Relaxed point defects in Fe2Pt (I4/mmm)

Each is one defect in a periodic cell, named by the atoms that it adds and removes. Nearby atoms may have rearranged, and its site needn't be the most stable one. Unless it was free, the lattice is the bulk crystal's, which may come from another functional.

One Fe vacancy (Fe47Pt24, net moment 3.5 μB), relaxed in r2SCAN:
71
Lattice="5.574 8.3611 0 -5.574 8.3611 0 0 11.1481 10.3663" pbc="T T T"
Pt -2.79 5.576 0.003
Pt 0 5.573 0.005
Pt 2.79 5.576 0.003
Pt 0 16.723 0.035
Fe -1.391 4.165 1.77
Fe 1.391 4.165 1.77
Fe -1.402 6.981 1.77
Fe 1.402 6.981 1.77
Fe -4.199 9.737 1.815
Fe 4.199 9.737 1.815
Fe -1.397 9.753 1.768
Fe 1.397 9.753 1.768
Fe -1.385 12.546 1.768
Fe 1.385 12.546 1.768
Fe -1.373 15.348 1.813
Fe 1.373 15.348 1.813
Fe 0 5.576 3.376
Fe -2.805 8.362 3.392
Fe 0 8.36 3.378
Fe 2.805 8.362 3.392
Fe -2.794 11.144 3.388
Fe 0 11.148 3.383
Fe 2.794 11.144 3.388
Fe -2.781 13.94 3.382
Fe 0 13.949 3.393
Fe 2.781 13.94 3.382
Fe 0 19.493 3.398
Pt -1.373 15.348 5.119
Pt 1.373 15.348 5.119
Pt -1.374 18.097 5.123
Pt 1.374 18.097 5.123
Pt -1.395 9.751 5.157
Pt 1.395 9.751 5.157
Pt -4.182 12.544 5.163
Pt -1.393 12.542 5.16
Pt 1.393 12.542 5.16
Pt 4.182 12.544 5.163
Pt -4.179 15.331 5.16
Pt 4.179 15.331 5.16
Fe 0 8.363 6.945
Fe 0 11.148 6.938
Fe -2.765 13.956 6.925
Fe 0 13.954 6.937
Fe 2.765 13.956 6.925
Fe -2.769 16.722 6.937
Fe 0 16.721 6.918
Fe 2.769 16.722 6.937
Fe -2.768 19.49 6.924
Fe 0 19.491 6.938
Fe 2.768 19.49 6.924
Fe 0 22.298 6.945
Fe -1.39 12.536 8.562
Fe 1.39 12.536 8.562
Fe -1.389 15.334 8.581
Fe 1.389 15.334 8.581
Fe -4.181 18.12 8.572
Fe -1.394 18.11 8.578
Fe 1.394 18.11 8.578
Fe 4.181 18.12 8.572
Fe -1.403 20.9 8.559
Fe 1.403 20.9 8.559
Fe -1.402 23.696 8.571
Fe 1.402 23.696 8.571
Pt 0 22.298 10.34
Pt 0 13.923 10.36
Pt -2.795 19.511 10.358
Pt 0 19.514 10.35
Pt 2.795 19.511 10.358
Pt -2.788 22.294 10.353
Pt 2.788 22.294 10.353
Pt 0 25.091 10.357

One Pt vacancy (Fe48Pt23), relaxed in r2SCAN:
71
Lattice="5.574 8.3611 0 -5.574 8.3611 0 0 11.1481 10.3663" pbc="T T T"
Pt 0 2.758 0.008
Pt 0 5.584 0.001
Pt -2.827 8.361 0
Pt 0 8.361 0
Pt 2.827 8.361 0
Pt -2.799 11.14 0.003
Pt 0 11.138 -0.001
Pt 2.799 11.14 0.003
Fe -4.224 9.709 1.717
Fe 4.224 9.709 1.717
Fe -1.347 15.369 1.712
Fe 1.347 15.369 1.712
Fe -1.396 4.174 1.782
Fe 1.396 4.174 1.782
Fe -1.407 6.965 1.782
Fe 1.407 6.965 1.782
Fe -1.405 9.754 1.78
Fe 1.405 9.754 1.78
Fe -1.394 12.554 1.777
Fe 1.394 12.554 1.777
Fe 0 5.568 3.402
Fe -2.804 8.361 3.388
Fe 0 8.358 3.396
Fe 2.804 8.361 3.388
Fe -2.791 11.144 3.396
Fe 2.791 11.144 3.396
Fe 0 11.153 3.392
Fe -2.78 13.937 3.4
Fe 2.78 13.937 3.4
Fe 0 13.954 3.389
Fe 0 16.721 3.373
Fe 0 19.492 3.39
Pt -1.394 9.757 5.18
Pt 1.394 9.757 5.18
Pt -4.178 12.538 5.184
Pt -1.39 12.541 5.181
Pt 1.39 12.541 5.181
Pt 4.178 12.538 5.184
Pt -4.178 15.332 5.182
Pt -1.39 15.328 5.185
Pt 1.39 15.328 5.185
Pt 4.178 15.332 5.182
Pt -1.394 18.113 5.187
Pt 1.394 18.113 5.187
Fe 0 8.378 6.976
Fe 0 11.149 6.993
Fe -2.78 13.932 6.966
Fe 0 13.915 6.977
Fe 2.78 13.932 6.966
Fe -2.791 16.726 6.97
Fe 0 16.716 6.974
Fe 2.791 16.726 6.97
Fe -2.804 19.509 6.978
Fe 0 19.512 6.97
Fe 2.804 19.509 6.978
Fe 0 22.301 6.964
Fe -1.394 15.315 8.589
Fe 1.394 15.315 8.589
Fe -1.405 18.115 8.586
Fe 1.405 18.115 8.586
Fe -4.224 18.16 8.649
Fe 4.224 18.16 8.649
Fe -1.407 20.905 8.584
Fe 1.407 20.905 8.584
Fe -1.396 23.695 8.584
Fe 1.396 23.695 8.584
Fe -1.347 12.5 8.655
Fe 1.347 12.5 8.655
Pt -2.799 16.73 10.363
Pt 2.799 16.73 10.363
Pt 0 25.111 10.358
